Relaxed structures: C2/c Y2MoO6(010) on P-43m Cu3VS4(110)

1 cell of Y2MoO6(010) on 2 of Cu3VS4(110), with [001] along [001]; the film is strained by +0.3% and −2.6% in the plane and +1.1% along its normal. The learned potential PET-MAD placed the film on the substrate, for up to three pairs of terminations. DFT then relaxed up to 6 Å on each side of the interface, with the rest of the substrate held and the rest of the film rigid, and the same atoms of each slab alone.

The interface (36 Cu, 16 Mo, 96 O, 48 S, 12 V and 32 Y atoms), relaxed in r2SCAN+rVV10:
240
Lattice="5.3421 0 0 0 15.1098 0 0 0 60.48" pbc="T T F"
S 3.956 0.12 7.482
S 3.956 7.675 7.482
Cu 2.902 1.986 7.844
Cu 2.902 9.541 7.844
Cu 0 0.023 9.293
S 1.426 5.793 9.254
V 2.669 7.538 9.288
Cu 0 7.578 9.293
S 1.426 13.347 9.254
V 2.669 15.093 9.288
S 1.362 1.861 9.376
S 1.362 9.416 9.376
S 3.94 7.523 11.094
S 3.94 15.078 11.094
Cu 2.695 1.869 11.22
Cu 2.628 5.657 11.182
Cu 2.695 9.424 11.22
Cu 2.628 13.212 11.182
S 3.943 3.78 11.298
S 3.943 11.335 11.298
S 1.397 1.975 13.097
Cu 0 3.778 13.097
V 2.671 3.778 13.097
S 1.397 5.58 13.097
S 1.397 9.53 13.097
Cu 0 11.332 13.097
V 2.671 11.332 13.097
S 1.397 13.134 13.097
S 3.945 3.778 14.899
S 3.945 11.332 14.899
Cu 2.671 1.889 14.986
Cu 2.671 5.666 14.986
Cu 2.671 9.444 14.986
Cu 2.671 13.221 14.986
S 3.945 0 15.072
S 3.945 7.555 15.072
Cu 0 0 16.874
V 2.671 0 16.874
S 1.397 1.802 16.874
S 1.397 5.753 16.874
Cu 0 7.555 16.874
V 2.671 7.555 16.874
S 1.397 9.357 16.874
S 1.397 13.308 16.874
S 3.945 0 18.676
S 3.945 7.555 18.676
Cu 2.671 1.889 18.763
S 3.945 3.778 18.85
Cu 2.671 5.666 18.763
Cu 2.671 9.444 18.763
S 3.945 11.332 18.85
Cu 2.671 13.221 18.763
S 1.397 1.975 20.652
Cu 0 3.778 20.652
V 2.671 3.778 20.652
S 1.397 5.58 20.652
S 1.397 9.53 20.652
Cu 0 11.332 20.652
V 2.671 11.332 20.652
S 1.397 13.134 20.652
Cu 2.671 1.889 22.541
S 3.945 3.778 22.454
Cu 2.671 5.666 22.541
Cu 2.671 9.444 22.541
S 3.945 11.332 22.454
Cu 2.671 13.221 22.541
S 3.945 0 22.627
S 3.945 7.555 22.627
S 1.352 1.784 24.345
S 1.41 13.286 24.424
Cu 0.003 15.074 24.401
V 2.66 15.107 24.394
S 1.398 5.777 24.479
V 2.677 7.569 24.47
Cu 5.337 7.577 24.46
S 1.422 9.376 24.48
S 3.958 0.046 26.176
Cu 2.627 1.89 26.179
S 3.923 7.564 26.287
Cu 2.761 13.235 26.25
S 3.838 3.789 26.384
Cu 2.7 9.514 26.41
S 4.051 11.385 26.425
Cu 2.589 5.696 26.466
S 1.273 1.803 27.978
V 2.54 3.527 28.155
Cu 5.223 3.565 28.159
Cu 0.164 11.524 28.178
S 1.538 13.35 28.158
V 2.826 11.538 28.272
S 1.317 5.343 28.445
S 1.588 9.766 28.386
S 3.799 3.069 29.9
Cu 2.867 13.669 29.871
S 4.173 11.821 29.989
Cu 1.96 4.441 30.451
O 3.248 14.915 31.242
O 0.989 3.107 31.525
O 0.77 7.622 31.469
O 2.676 9.96 31.62
O 2.866 5.684 31.694
O 1.184 12.395 31.707
Y 2.094 1.391 32.195
Y 4.707 13.813 32.342
Y 4.628 3.993 32.39
Mo 1.716 6.711 32.638
Y 4.571 8.97 32.665
Mo 2.075 11.212 32.678
O 0.6 0.266 33.382
O 0.713 5.397 33.406
O 3.274 12.47 33.364
O 3.48 2.474 33.497
O 3.093 7.54 33.532
O 0.653 10.488 33.568
O 0.529 7.84 34.056
O 3.316 10.111 34.094
O 3.218 14.947 34.112
O 0.842 2.914 34.233
O 3.462 4.85 34.34
O 0.523 13.051 34.351
Y 4.705 1.348 35.019
Mo 2.214 3.74 35.041
Mo 1.845 14.114 34.96
Y 4.89 6.361 35.373
Y 1.996 8.917 35.435
Y 4.46 11.489 35.356
O 2.642 12.938 36.031
O 1.168 0.2 36.096
O 1.391 4.931 36.078
O 2.915 2.547 36.163
O 3.417 7.53 36.415
O 0.595 10.318 36.422
O 0.747 7.519 36.849
O 3.27 10.315 36.858
O 3.828 0.155 36.971
O 0.203 2.582 36.97
O 4.035 4.921 37.178
O 5.336 12.927 37.181
Y 4.688 8.922 37.807
Y 2.226 6.369 37.901
Y 1.805 11.477 37.899
Y 2.015 1.369 38.116
Mo 4.871 3.699 38.19
Mo 4.498 14.148 38.194
O 0.738 4.853 38.898
O 3.289 12.993 38.898
O 3.474 2.962 39.062
O 0.552 14.887 39.065
O 3.309 7.827 39.24
O 0.723 10.02 39.239
O 3.306 0.27 39.547
O 0.724 2.467 39.546
O 0.557 7.324 39.721
O 3.473 10.522 39.723
O 3.29 5.438 39.887
O 0.737 12.408 39.887
Mo 4.5 6.593 40.594
Mo 4.87 11.254 40.595
Y 2.014 8.925 40.669
Y 1.805 3.922 40.884
Y 2.224 13.923 40.886
Y 4.686 1.367 40.976
O 5.335 5.37 41.606
O 4.034 12.478 41.608
O 3.829 7.711 41.814
O 0.203 10.137 41.814
O 3.277 2.758 41.956
O 0.754 15.088 41.957
O 0.606 2.758 42.379
O 3.426 15.089 42.377
O 1.157 7.71 42.521
O 2.874 10.137 42.52
O 2.665 5.372 42.73
O 1.364 12.476 42.727
Y 2.017 1.367 43.357
Y 4.476 3.922 43.449
Y 4.897 13.924 43.45
Mo 1.827 6.593 43.743
Y 4.686 8.924 43.666
Mo 2.2 11.254 43.739
O 0.618 5.438 44.448
O 3.409 12.408 44.447
O 3.224 7.332 44.615
O 0.803 10.517 44.612
O 0.638 0.272 44.79
O 3.394 2.465 44.789
O 0.635 7.825 45.097
O 3.395 10.022 45.096
O 0.802 2.967 45.273
O 3.228 14.878 45.271
O 3.408 4.853 45.437
O 0.619 12.993 45.437
Mo 2.199 3.7 46.145
Mo 1.828 14.148 46.143
Y 4.685 1.37 46.219
Y 4.895 6.368 46.436
Y 4.476 11.477 46.434
Y 2.015 8.922 46.526
O 1.363 4.923 47.157
O 2.664 12.925 47.156
O 1.158 0.156 47.364
O 2.874 2.582 47.364
O 3.425 7.533 47.507
O 0.606 10.313 47.506
O 0.749 7.53 47.943
O 3.282 10.317 47.944
O 3.818 0.168 48.155
O 0.213 2.568 48.154
O 4.055 4.928 48.281
O 5.319 12.919 48.281
Y 2.241 6.377 48.985
Y 4.688 8.923 48.959
Y 1.789 11.469 48.983
Y 2.014 1.367 49.246
Mo 4.885 3.74 49.319
Mo 4.485 14.103 49.32
O 0.792 4.868 49.977
O 3.241 12.971 49.979
O 3.482 2.92 50.128
O 0.546 14.923 50.128
O 3.266 7.78 50.308
O 0.776 10.058 50.307
O 3.282 0.227 50.778
O 0.749 2.503 50.778
O 0.517 7.455 50.902
O 3.523 10.384 50.902
O 3.478 5.325 51.017
O 0.562 12.512 51.025
Y 2.019 8.92 51.666
Mo 4.579 6.541 51.812
Mo 4.799 11.299 51.814
Y 2.034 3.88 51.922
Y 1.999 13.963 51.928
Y 4.685 1.366 52.046
O 0.308 5.481 52.736
O 3.724 12.358 52.735
O 3.664 7.541 52.932
O 0.37 10.298 52.932
O 0.717 0.034 52.963
O 3.309 2.693 52.962

The strained slab of C2/c Y2MoO6(010) alone (16 Mo, 96 O and 32 Y atoms), relaxed in r2SCAN+rVV10:
144
Lattice="5.3421 0 0 0 15.1098 0 0 0 35.84" pbc="T T F"
O 3.356 0.006 7.15
O 0.645 2.719 7.148
O 0.962 7.549 7.183
O 3.053 10.29 7.182
O 2.951 5.506 7.385
O 1.06 12.33 7.386
Y 2.002 1.365 8.049
Y 4.694 3.897 8.154
Y 4.655 13.942 8.154
Mo 1.877 6.56 8.309
Mo 2.136 11.277 8.309
Y 4.678 8.92 8.425
O 0.788 5.322 9.095
O 3.224 12.515 9.096
O 3.168 7.478 9.206
O 0.848 10.358 9.207
O 0.594 0.22 9.31
O 3.408 2.512 9.309
O 0.583 7.768 9.79
O 3.43 10.071 9.79
O 0.808 2.908 9.967
O 3.194 14.933 9.968
O 3.457 4.87 10.112
O 0.548 12.971 10.112
Y 4.671 1.367 10.831
Mo 2.207 3.739 10.769
Mo 1.794 14.106 10.77
Y 4.907 6.366 11.113
Y 2.002 8.923 11.132
Y 4.436 11.48 11.115
O 1.375 4.928 11.809
O 2.625 12.917 11.811
O 1.123 0.171 11.933
O 2.877 2.566 11.932
O 3.412 7.528 12.144
O 0.59 10.317 12.143
O 0.746 7.534 12.601
O 3.256 10.312 12.603
O 3.813 0.155 12.722
O 0.187 2.582 12.721
O 4.019 4.921 12.929
O 5.32 12.927 12.932
Y 4.673 8.922 13.558
Y 2.211 6.369 13.652
Y 1.789 11.477 13.65
Y 1.999 1.368 13.868
Mo 4.856 3.699 13.941
Mo 4.482 14.148 13.945
O 0.723 4.853 14.649
O 3.273 12.992 14.649
O 3.458 2.962 14.813
O 0.537 14.887 14.816
O 3.293 7.827 14.992
O 0.707 10.02 14.99
O 3.29 0.27 15.298
O 0.708 2.467 15.297
O 0.541 7.323 15.473
O 3.457 10.521 15.474
O 3.274 5.438 15.638
O 0.722 12.408 15.638
Mo 4.484 6.593 16.345
Mo 4.855 11.254 16.347
Y 1.998 8.925 16.42
Y 1.789 3.922 16.635
Y 2.209 13.922 16.637
Y 4.671 1.367 16.727
O 5.319 5.369 17.357
O 4.019 12.477 17.359
O 3.813 7.711 17.566
O 0.187 10.137 17.565
O 3.261 2.758 17.708
O 0.738 15.088 17.708
O 0.59 2.758 18.131
O 3.41 15.089 18.128
O 1.142 7.71 18.272
O 2.859 10.137 18.271
O 2.649 5.372 18.482
O 1.348 12.476 18.478
Y 2.001 1.367 19.108
Y 4.46 3.922 19.2
Y 4.882 13.924 19.201
Y 4.67 8.923 19.417
Mo 1.811 6.593 19.495
Mo 2.184 11.254 19.491
O 0.602 5.437 20.199
O 3.394 12.408 20.198
O 3.208 7.332 20.366
O 0.787 10.517 20.363
O 0.622 0.272 20.541
O 3.378 2.465 20.54
O 0.619 7.825 20.848
O 3.379 10.022 20.847
O 0.786 2.966 21.024
O 3.213 14.878 21.022
O 3.393 4.853 21.188
O 0.603 12.993 21.188
Mo 2.183 3.699 21.896
Mo 1.813 14.148 21.894
Y 4.669 1.37 21.97
Y 4.88 6.368 22.187
Y 4.46 11.477 22.185
Y 2 8.922 22.277
O 1.348 4.922 22.909
O 2.648 12.924 22.907
O 1.142 0.156 23.115
O 2.859 2.582 23.115
O 3.409 7.533 23.258
O 0.59 10.313 23.257
O 0.734 7.529 23.694
O 3.267 10.316 23.695
O 3.802 0.168 23.906
O 0.198 2.568 23.905
O 4.039 4.928 24.032
O 5.304 12.918 24.032
Y 2.225 6.377 24.736
Y 4.672 8.923 24.71
Y 1.773 11.469 24.734
Y 1.999 1.367 24.997
Mo 4.87 3.74 25.07
Mo 4.47 14.103 25.071
O 0.776 4.868 25.728
O 3.225 12.971 25.731
O 3.466 2.92 25.879
O 0.531 14.923 25.879
O 3.25 7.779 26.059
O 0.76 10.058 26.058
O 3.266 0.227 26.529
O 0.733 2.503 26.53
O 0.501 7.455 26.653
O 3.507 10.384 26.653
O 3.463 5.325 26.769
O 0.546 12.512 26.776
Y 2.003 8.92 27.418
Mo 4.563 6.541 27.563
Mo 4.784 11.299 27.565
Y 2.018 3.88 27.673
Y 1.984 13.963 27.679
Y 4.67 1.366 27.797
O 0.292 5.481 28.487
O 3.709 12.358 28.486
O 0.701 0.034 28.714
O 3.294 2.693 28.713
O 3.649 7.541 28.683
O 0.355 10.298 28.683

The interface (36 Cu, 16 Mo, 96 O, 48 S, 12 V and 32 Y atoms), relaxed in r2SCAN+rVV10:
240
Lattice="5.3421 0 0 0 15.1098 0 0 0 60.48" pbc="T T F"
S 3.956 0.12 7.354
S 3.956 7.675 7.354
Cu 2.902 1.986 7.716
Cu 2.902 9.541 7.716
S 1.426 5.793 9.126
S 1.426 13.347 9.126
Cu 0 0.023 9.165
S 1.362 1.861 9.248
V 2.669 7.538 9.16
Cu 0 7.578 9.165
S 1.362 9.416 9.248
V 2.669 15.093 9.16
S 3.94 7.523 10.966
S 3.94 15.078 10.966
Cu 2.695 1.869 11.092
Cu 2.628 5.657 11.054
Cu 2.695 9.424 11.092
Cu 2.628 13.212 11.054
S 3.943 3.78 11.17
S 3.943 11.335 11.17
S 1.397 1.975 12.969
Cu 0 3.778 12.969
V 2.671 3.778 12.969
S 1.397 5.58 12.969
S 1.397 9.53 12.969
Cu 0 11.332 12.969
V 2.671 11.332 12.969
S 1.397 13.134 12.969
S 3.945 3.778 14.771
S 3.945 11.332 14.771
S 3.945 0 14.944
Cu 2.671 1.889 14.858
Cu 2.671 5.666 14.858
S 3.945 7.555 14.944
Cu 2.671 9.444 14.858
Cu 2.671 13.221 14.858
Cu 0 0 16.746
V 2.671 0 16.746
S 1.397 1.802 16.746
S 1.397 5.753 16.746
Cu 0 7.555 16.746
V 2.671 7.555 16.746
S 1.397 9.357 16.746
S 1.397 13.308 16.746
S 3.945 0 18.548
S 3.945 7.555 18.548
Cu 2.671 1.889 18.635
Cu 2.671 5.666 18.635
Cu 2.671 9.444 18.635
Cu 2.671 13.221 18.635
S 3.945 3.778 18.722
S 3.945 11.332 18.722
S 1.397 1.975 20.524
Cu 0 3.778 20.524
V 2.671 3.778 20.524
S 1.397 5.58 20.524
S 1.397 9.53 20.524
Cu 0 11.332 20.524
V 2.671 11.332 20.524
S 1.397 13.134 20.524
S 3.945 3.778 22.326
S 3.945 11.332 22.326
Cu 2.671 1.889 22.412
Cu 2.671 5.666 22.412
Cu 2.671 9.444 22.412
Cu 2.671 13.221 22.412
S 3.945 0 22.499
S 3.945 7.555 22.499
S 1.396 1.796 24.293
S 1.41 5.755 24.317
Cu 0.003 7.557 24.306
V 2.676 7.563 24.312
S 1.4 9.358 24.312
S 1.4 13.301 24.297
Cu 0.005 15.101 24.293
V 2.673 15.105 24.296
S 3.947 7.571 26.112
S 3.955 15.102 26.09
Cu 2.678 1.879 26.169
S 3.988 3.751 26.247
Cu 2.724 5.648 26.188
Cu 2.624 9.446 26.245
Cu 2.684 13.22 26.178
S 3.919 11.326 26.304
Cu 0.063 3.722 28.034
S 1.347 13.174 28.025
S 1.481 1.957 28.086
V 2.729 3.706 28.064
S 1.453 5.555 28.085
Cu 5.314 11.347 28.094
V 2.641 11.369 28.116
S 1.416 9.594 28.166
S 4.03 3.694 29.84
Cu 2.692 5.471 29.874
S 3.921 11.472 29.911
Cu 1.973 12.873 30.121
O 3.242 1.016 31.375
O 0.085 8.565 31.43
O 1.118 14.322 31.429
O 1.067 3.696 31.546
O 1.357 11.7 31.521
O 2.589 5.98 31.701
Y 4.982 12.628 32.236
Y 1.434 9.795 32.407
Mo 2.247 0.116 32.504
Y 4.658 2.39 32.54
Y 4.337 7.274 32.526
Mo 1.756 4.709 32.777
O 3.218 13.868 33.217
O 0.873 1.017 33.349
O 3.261 3.903 33.434
O 0.567 5.974 33.461
O 2.991 8.656 33.595
O 0.07 11.027 33.733
O 3.372 1.225 34.01
O 0.612 3.574 34.058
O 0.425 8.355 34.249
O 2.712 11.311 34.182
O 0.419 13.458 34.254
O 3.102 6.286 34.418
Mo 1.817 7.435 35.019
Y 4.26 9.81 35.133
Mo 1.431 12.149 35.057
Y 4.156 14.754 35.343
Y 1.753 2.183 35.404
Y 4.621 4.802 35.377
O 1.031 6.244 36.105
O 2.339 13.339 36.054
O 2.505 8.576 36.208
O 0.773 10.996 36.26
O 0.3 0.819 36.375
O 3.122 3.621 36.396
O 2.962 0.817 36.833
O 0.45 3.58 36.843
O 5.211 8.566 36.971
O 3.494 10.993 36.97
O 3.704 6.229 37.181
O 5.005 13.332 37.178
Y 4.351 2.224 37.807
Y 1.892 4.779 37.899
Y 1.471 14.78 37.901
Y 1.682 9.78 38.117
Mo 4.541 7.45 38.194
Mo 4.168 12.11 38.19
O 0.408 6.294 38.898
O 2.959 13.264 38.898
O 3.145 8.188 39.066
O 0.223 11.373 39.063
O 0.389 1.128 39.241
O 2.975 3.321 39.239
O 0.392 8.681 39.547
O 2.974 10.878 39.546
O 3.14 0.625 39.722
O 0.224 3.823 39.723
O 2.96 5.709 39.887
O 0.407 13.849 39.887
Mo 4.169 4.556 40.596
Mo 4.54 15.005 40.594
Y 1.683 2.226 40.67
Y 1.473 7.224 40.886
Y 1.893 12.334 40.884
Y 4.353 9.778 40.976
O 5.005 5.779 41.608
O 3.704 13.781 41.606
O 5.21 1.012 41.815
O 3.494 3.438 41.815
O 2.943 8.389 41.957
O 0.421 11.169 41.957
O 0.272 8.39 42.377
O 3.091 11.169 42.38
O 2.54 1.012 42.521
O 0.823 3.439 42.52
O 2.334 5.778 42.728
O 1.033 13.784 42.731
Y 1.68 9.779 43.357
Y 4.563 12.334 43.449
Y 4.142 7.226 43.45
Y 4.353 2.225 43.666
Mo 1.497 4.555 43.74
Mo 1.87 15.005 43.744
O 0.288 5.709 44.447
O 3.08 13.849 44.448
O 0.474 0.634 44.615
O 2.894 3.818 44.612
O 3.06 8.683 44.79
O 0.303 10.876 44.789
O 3.063 1.126 45.097
O 0.302 3.323 45.096
O 0.469 8.18 45.271
O 2.896 11.378 45.273
O 3.079 6.295 45.437
O 0.289 13.264 45.437
Mo 1.869 7.45 46.144
Mo 1.498 12.111 46.145
Y 4.354 9.781 46.219
Y 4.564 4.779 46.434
Y 4.144 14.779 46.436
Y 1.682 2.223 46.526
O 1.033 6.226 47.156
O 2.334 13.334 47.158
O 2.539 8.567 47.364
O 0.823 10.993 47.364
O 0.273 0.834 47.507
O 3.092 3.614 47.506
O 2.955 0.832 47.941
O 0.432 3.626 47.93
O 3.448 10.996 48.084
O 5.162 8.579 48.174
O 3.7 6.251 48.313
O 5.005 13.342 48.296
Y 4.396 2.221 48.942
Y 1.907 4.81 48.952
Y 1.495 14.753 48.968
Y 1.585 9.805 49.23
Mo 4.106 12.142 49.289
Mo 4.492 7.447 49.381
O 0.474 6.318 49.941
O 3.053 8.327 50.128
O 3.101 13.462 50.099
O 0.065 11.337 50.161
O 0.672 1.158 50.296
O 3.157 3.591 50.286
O 2.77 11.042 50.62
O 3.532 1.018 50.848
O 0.263 8.661 50.802
O 0.399 3.792 50.903
O 3.317 6.011 51.039
O 0.519 13.871 51.303
Y 1.96 2.356 51.652
Mo 4.383 4.686 51.74
Mo 4.848 0.16 51.838
Y 1.61 7.245 51.849
Y 4.012 9.804 52.022
Y 2.411 12.679 52.136
O 0.074 5.738 52.734
O 3.617 14.481 52.843
O 0.43 1.177 52.946
O 3.485 3.703 52.886
O 2.593 8.616 52.971
O 3.815 11.583 53.091

The strained slab of C2/c Y2MoO6(010) alone (16 Mo, 96 O and 32 Y atoms), relaxed in r2SCAN+rVV10:
144
Lattice="5.3421 0 0 0 15.1098 0 0 0 35.84" pbc="T T F"
O 1.243 11.618 7.064
O 3.127 1.193 7.167
O 0.835 3.709 7.226
O 5.291 8.634 7.157
O 0.983 14.493 7.26
O 2.745 5.758 7.382
Y 5.117 12.69 7.934
Y 1.372 9.818 8.096
Y 4.309 7.249 8.242
Mo 2.209 0.168 8.27
Y 4.661 2.356 8.435
Mo 1.73 4.69 8.374
O 3.228 13.89 8.818
O 0.652 6.005 9.089
O 3.092 3.79 9.193
O 0.894 1.032 9.253
O 2.951 8.653 9.301
O 0.091 11.055 9.475
O 3.378 1.177 9.809
O 0.509 3.588 9.822
O 2.727 11.325 9.914
O 0.405 8.336 9.981
O 0.449 13.467 9.986
O 3.172 6.322 10.164
Mo 1.844 7.451 10.723
Mo 1.446 12.146 10.798
Y 4.271 9.813 10.857
Y 4.616 4.818 11.143
Y 4.184 14.755 11.116
Y 1.754 2.224 11.152
O 1.057 6.25 11.795
O 2.352 13.342 11.79
O 2.51 8.588 11.927
O 0.783 10.997 12.004
O 0.308 0.835 12.147
O 3.137 3.636 12.164
O 2.972 0.826 12.595
O 0.461 3.603 12.61
O 5.224 8.577 12.727
O 3.508 11.004 12.725
O 3.717 6.239 12.936
O 5.018 13.343 12.933
Y 4.365 2.235 13.562
Y 1.906 4.789 13.654
Y 1.485 14.791 13.656
Mo 4.555 7.46 13.949
Y 1.696 9.791 13.872
Mo 4.182 12.121 13.945
O 0.422 6.305 14.653
O 2.973 13.275 14.653
O 3.158 8.199 14.82
O 0.237 11.384 14.818
O 0.402 1.139 14.996
O 2.988 3.332 14.994
O 0.405 8.692 15.302
O 2.987 10.889 15.302
O 3.154 0.636 15.477
O 0.238 3.834 15.478
O 2.973 5.72 15.642
O 0.421 13.86 15.642
Mo 4.553 15.015 16.349
Y 1.697 2.237 16.424
Mo 4.183 4.567 16.351
Y 1.486 7.235 16.641
Y 1.906 12.345 16.639
Y 4.366 9.789 16.731
O 5.019 5.79 17.363
O 3.718 13.791 17.361
O 5.224 1.023 17.57
O 3.508 3.449 17.57
O 2.957 8.4 17.712
O 0.434 11.18 17.712
O 0.285 8.401 18.132
O 3.105 11.18 18.135
O 2.553 1.022 18.276
O 0.837 3.449 18.275
O 2.347 5.788 18.483
O 1.046 13.794 18.486
Y 1.694 9.79 19.112
Y 4.156 7.236 19.206
Y 4.577 12.344 19.204
Y 4.367 2.236 19.421
Mo 1.511 4.566 19.495
Mo 1.884 15.015 19.499
O 0.301 5.72 20.203
O 3.093 13.86 20.203
O 0.487 0.644 20.37
O 2.908 3.829 20.367
O 3.073 8.694 20.545
O 0.317 10.887 20.544
O 3.076 1.137 20.852
O 0.316 3.334 20.851
O 0.483 8.191 21.026
O 2.909 11.389 21.028
O 3.092 6.305 21.192
O 0.302 13.275 21.192
Mo 1.882 7.46 21.899
Mo 1.512 12.121 21.9
Y 4.368 9.792 21.974
Y 4.577 4.79 22.189
Y 4.157 14.79 22.191
Y 1.695 2.234 22.281
O 1.047 6.237 22.911
O 2.348 13.345 22.913
O 2.553 8.578 23.119
O 0.837 11.004 23.119
O 0.286 0.845 23.262
O 3.105 3.625 23.262
O 2.969 0.843 23.696
O 0.446 3.636 23.685
O 3.461 11.007 23.839
O 5.175 8.589 23.929
O 3.714 6.262 24.068
O 5.018 13.353 24.051
Y 4.41 2.232 24.697
Y 1.92 4.821 24.707
Y 1.508 14.763 24.723
Y 1.598 9.816 24.985
Mo 4.119 12.153 25.044
Mo 4.506 7.457 25.136
O 0.487 6.329 25.696
O 3.066 8.338 25.883
O 0.079 11.348 25.916
O 3.114 13.473 25.854
O 3.171 3.602 26.041
O 0.685 1.168 26.051
O 2.784 11.053 26.375
O 3.546 1.028 26.603
O 0.277 8.672 26.557
O 0.412 3.803 26.658
O 3.331 6.022 26.794
O 0.533 13.882 27.058
Y 1.974 2.367 27.407
Mo 4.396 4.696 27.495
Mo 4.862 0.171 27.593
Y 1.623 7.256 27.604
Y 4.026 9.815 27.777
Y 2.424 12.69 27.89
O 0.087 5.749 28.489
O 3.499 3.713 28.642
O 3.631 14.492 28.598
O 0.444 1.187 28.701
O 2.606 8.627 28.726
O 3.829 11.593 28.846
